Computed properties of V5IrSi2 (P-4m2)

This crystal was modelled from V5RuSi2 (P-4m2; itself a constructed crystal) by replacing Ru by Ir.

We optimised the atoms and lattice with plane-wave r2SCAN in our DFT code, keeping the symmetry. We then ran the hybrid HSE06 (our DFT code) and the hybrid HISS+SOC (our DFT code) on the result. For comparison we relaxed it with PBEsol (our DFT code).

Computing times, on virtual CPUs of a shared AMD EPYC server
Method | k-points | One run
r2SCAN (our DFT code) | 9×9×9 | 68 s on 1 CPU
r2SCAN (GPAW) | 9×9×9 | not given
PBEsol (our DFT code) | 9×9×9 | 48 s on 1 CPU
r2SCAN-L (VASP) | 9×9×9 | not given
r2SCAN (our DFT code, second run) | 9×9×9 | 44 s on 1 CPU
HSE06 (our DFT code) | 7×7×7 | 87 s on 4 CPUs
HISS+SOC (our DFT code) | 7×7×7 | 2.6 min on 16 CPUs
RPA@r2SCAN (VASP) | n/a | not given
One run is the wall time to compute the 8-atom cell from scratch, at fixed geometry with those k-points, plus any analysis of its bands, orbitals and charges, which differs between methods. The RPA's time for a cell covers about twenty starts of its program, on the primitive cell and several k-meshes, which count as one run.

HSE06 tends to make a metal's bands too wide and its moments too large, so a GGA is often nearer to measurement. HISS+SOC tends to make a metal's bands too wide and its moments too large, so a GGA is often nearer to measurement. HISS is a doubly range-separated hybrid on PBE, with exact exchange only at middle range. The density of states is a broadened average over interpolated bands, and can be 20% or more from the value at the Fermi level itself.

Property | Method and value
Formation energy (eV/atom) | r2SCAN gives −0.649, PBEsol gives −0.645
Volume per atom (Å³) | r2SCAN gives 12.78, PBEsol gives 12.60
Bulk modulus (GPa) | PBEsol gives 235
Density of states at E_F (states/eV per atom) | r2SCAN gives 0.63, HSE06 gives 0.48, PBEsol gives 0.66, HISS+SOC gives 0.47
Shear modulus (GPa) | PBEsol gives 137
Debye temperature from elasticity (K) | PBEsol gives 578
Highest phonon at Γ (cm⁻¹) | PBEsol gives 393

It has no band gap in r2SCAN, and the states at the Fermi level are mainly V d. It has none in HSE06 or HISS+SOC either.

At 0 K, PBEsol finds no imaginary vibration at the zone centre. The RPA's numerical error is about 5 meV per atom in a crystal with a clear gap and 15 in one without, or at times three times that, so it doesn't resolve smaller differences. In RPA@r2SCAN (VASP), at the r2SCAN geometry, this crystal's formation energy from the elements is −0.558 eV/atom.

The crystal is tetragonal (P-4m2). Its primitive cell in POSCAR format:
V5IrSi2
1.0
4.6361 0 0
0 4.6361 0
0 0 4.756
Si V Ir
2 5 1
Direct
0 0.5 0.7592
0.5 0 0.2408
0 0 0
0.2515 0.5 0.2471
0.5 0.7485 0.7529
0.7485 0.5 0.2471
0.5 0.2515 0.7529
0 0 0.5